Relaxed structures: Fm-3m Au(111) on R-3c Ga2O3(0001)

3 cells of Au(111) on 1 of Ga2O3(0001), with [1-21] along [1-210]; the film is strained by −1.0% and −1.0% in the plane and +1.4% along its normal. The learned potential PET-MAD placed the film on the substrate, for up to three pairs of terminations. DFT then relaxed up to 6 Å on each side of the interface, with the rest of the substrate held and the rest of the film rigid, and the same atoms of each slab alone.

The interface (Au15Ga16O24), relaxed in r2SCAN+rVV10:
55
Lattice="4.9855 0 0 -2.4927 4.3175 0 0 0 43.2" pbc="T T F"
Ga 0 2.878 7.516
O 1.554 0.06 7.651
O 4.155 1.317 7.652
O 1.766 2.94 7.65
Ga 2.492 1.438 8.54
Ga 4.985 0 8.893
O 3.268 0.106 9.89
O 0.952 1.434 9.891
O 3.258 2.776 9.89
Ga -0.001 2.879 10.747
Ga 2.493 1.44 11.309
O -0.756 1.568 12.141
O 1.513 2.878 12.141
O -0.756 4.188 12.141
Ga 0 0 12.965
Ga 0 2.878 13.553
O 3.473 0 14.377
O 0.756 1.31 14.377
O -1.736 3.008 14.377
Ga 2.493 1.439 15.202
Ga 0 0 15.79
O 1.736 0.129 16.614
O 4.005 1.439 16.614
O 1.736 2.749 16.614
Ga 0 2.878 17.439
Ga 2.493 1.439 18.027
O 0.753 1.565 18.843
O -1.512 2.881 18.844
O 0.759 4.185 18.842
Ga 2.492 4.316 19.652
Ga 0.001 2.875 20.256
O 1.543 0.014 21.082
O 4.204 1.318 21.081
O 1.738 2.977 21.082
Ga 2.495 1.436 22.059
Ga -2.491 4.314 22.403
O 3.329 0.108 23.323
O 0.934 1.381 23.304
O 3.233 2.816 23.294
Ga 0.001 2.872 23.743
Au 3.473 0.127 26.007
Au 0.977 1.557 26.017
Au -1.514 2.997 26.034
Au 1.768 0.059 28.414
Au -0.724 1.484 28.426
Au 1.776 2.93 28.409
Au 2.568 1.431 30.794
Au 0.075 2.87 30.794
Au -2.417 4.309 30.794
Au 0.903 1.434 33.203
Au -1.59 2.874 33.203
Au 0.903 4.313 33.203
Au -0.757 1.436 35.672
Au 1.735 2.875 35.672
Au -0.757 4.314 35.672

The strained slab of Fm-3m Au(111) alone (Au15), relaxed in r2SCAN+rVV10:
15
Lattice="4.9855 0 0 -2.4927 4.3175 0 0 0 23.04" pbc="T T F"
Au 3.483 0.091 6.731
Au 0.99 1.53 6.731
Au -1.502 2.969 6.731
Au 1.803 0.073 9.154
Au -0.69 1.512 9.154
Au 1.803 2.951 9.153
Au 0.121 0.054 11.522
Au 2.614 1.493 11.522
Au 0.121 2.932 11.522
Au 3.441 0.058 13.931
Au 0.949 1.497 13.931
Au -1.544 2.936 13.931
Au 1.781 0.059 16.4
Au -0.712 1.498 16.4
Au 1.781 2.937 16.4
